Relaxed crystal structures

KMgP3O9 (P-6c2), relaxed in r2SCAN0:
{"group": "P-6c2", "cell": {"a": 6.584, "c": 9.786}, "sites": [["K", "2a", 0, 0, 0], ["Mg", "2c", "1/3", "2/3", 0], ["P", "6k", 0.442, 0.0492, 0.25], ["O", "6k", 0.4288, 0.284, 0.25], ["O", "12l", 0.074, 0.412, 0.1205]]}

KCaP3O9 (P-6c2), relaxed in r2SCAN0:
{"group": "P-6c2", "cell": {"a": 6.777, "c": 10.412}, "sites": [["K", "2a", 0, 0, 0], ["Ca", "2c", "1/3", "2/3", 0], ["P", "6k", 0.4356, 0.0646, 0.25], ["O", "6k", 0.4416, 0.3018, 0.25], ["O", "12l", 0.0537, 0.3847, 0.1282]]}

KZnP3O9 (P-6c2), relaxed in r2SCAN0:
{"group": "P-6c2", "cell": {"a": 6.6, "c": 9.777}, "sites": [["K", "2a", 0, 0, 0], ["Zn", "2c", "1/3", "2/3", 0], ["P", "6k", 0.4416, 0.0505, 0.25], ["O", "6k", 0.4298, 0.2856, 0.25], ["O", "12l", 0.0717, 0.4084, 0.1203]]}

KZnBe3F9 (P-6c2), relaxed in r2SCAN0:
{"group": "P-6c2", "cell": {"a": 6.532, "c": 9.595}, "sites": [["K", "2a", 0, 0, 0], ["Zn", "2c", "1/3", "2/3", 0], ["Be", "6k", 0.4476, 0.0556, 0.25], ["F", "6k", 0.4244, 0.2833, 0.25], ["F", "12l", 0.0823, 0.4101, 0.1185]]}

KMgBe3F9 (P-6c2), relaxed in r2SCAN0:
{"group": "P-6c2", "cell": {"a": 6.496, "c": 9.525}, "sites": [["K", "2a", 0, 0, 0], ["Mg", "2c", "1/3", "2/3", 0], ["Be", "6k", 0.448, 0.0527, 0.25], ["F", "6k", 0.4221, 0.2802, 0.25], ["F", "12l", 0.0867, 0.4166, 0.1177]]}

KCaBe3F9 (P-6c2), relaxed in r2SCAN0:
{"group": "P-6c2", "cell": {"a": 6.736, "c": 9.99}, "sites": [["K", "2a", 0, 0, 0], ["Ca", "2c", "1/3", "2/3", 0], ["Be", "6k", 0.4395, 0.0718, 0.25], ["F", "6k", 0.4385, 0.3032, 0.25], ["F", "12l", 0.0619, 0.3833, 0.1241]]}

KCaB3O3F6 (P-6c2), relaxed in r2SCAN0:
{"group": "P-6c2", "cell": {"a": 6.673, "c": 9.236}, "sites": [["K", "2a", 0, 0, 0], ["Ca", "2c", "1/3", "2/3", 0], ["B", "6k", 0.4735, 0.1089, 0.25], ["O", "6k", 0.4453, 0.3023, 0.25], ["F", "12l", 0.0428, 0.385, 0.1278]]}

KBe4F9 (P-6c2), relaxed in r2SCAN0:
{"group": "P-6c2", "cell": {"a": 6.296, "c": 9.03}, "sites": [["K", "2a", 0, 0, 0], ["Be", "2c", "1/3", "2/3", 0], ["Be", "6k", 0.4537, 0.0374, 0.25], ["F", "6k", 0.4096, 0.2632, 0.25], ["F", "12l", 0.1066, 0.4401, 0.1103]]}

KMgBe3F9 (R3), relaxed in r2SCAN0:
{"group": "R3", "cell": {"a": 9.797, "c": 7.031}, "sites": [["K", "3a", 0, 0, 0.5], ["Mg", "3a", 0, 0, -0.0087], ["Be", "9b", 0.3193, 0.2362, 0.2015], ["F", "9b", 0.3067, 0.271, 0.4159], ["F", "9b", 0.1838, 0.0732, 0.1588], ["F", "9b", 0.4815, 0.2603, 0.1592]]}

KMgBe3F9 (P63), relaxed in r2SCAN0:
{"group": "P6_3", "cell": {"a": 6.644, "c": 9.612}, "sites": [["K", "2b", "1/3", "2/3", 0.047], ["Mg", "2a", 0, 0, -0.0166], ["Be", "6c", 0.386, 0.2559, 0.2327], ["F", "6c", 0.4897, 0.0904, 0.2266], ["F", "6c", 0.24, 0.2321, 0.1072], ["F", "6c", 0.2661, 0.2225, 0.3714]]}
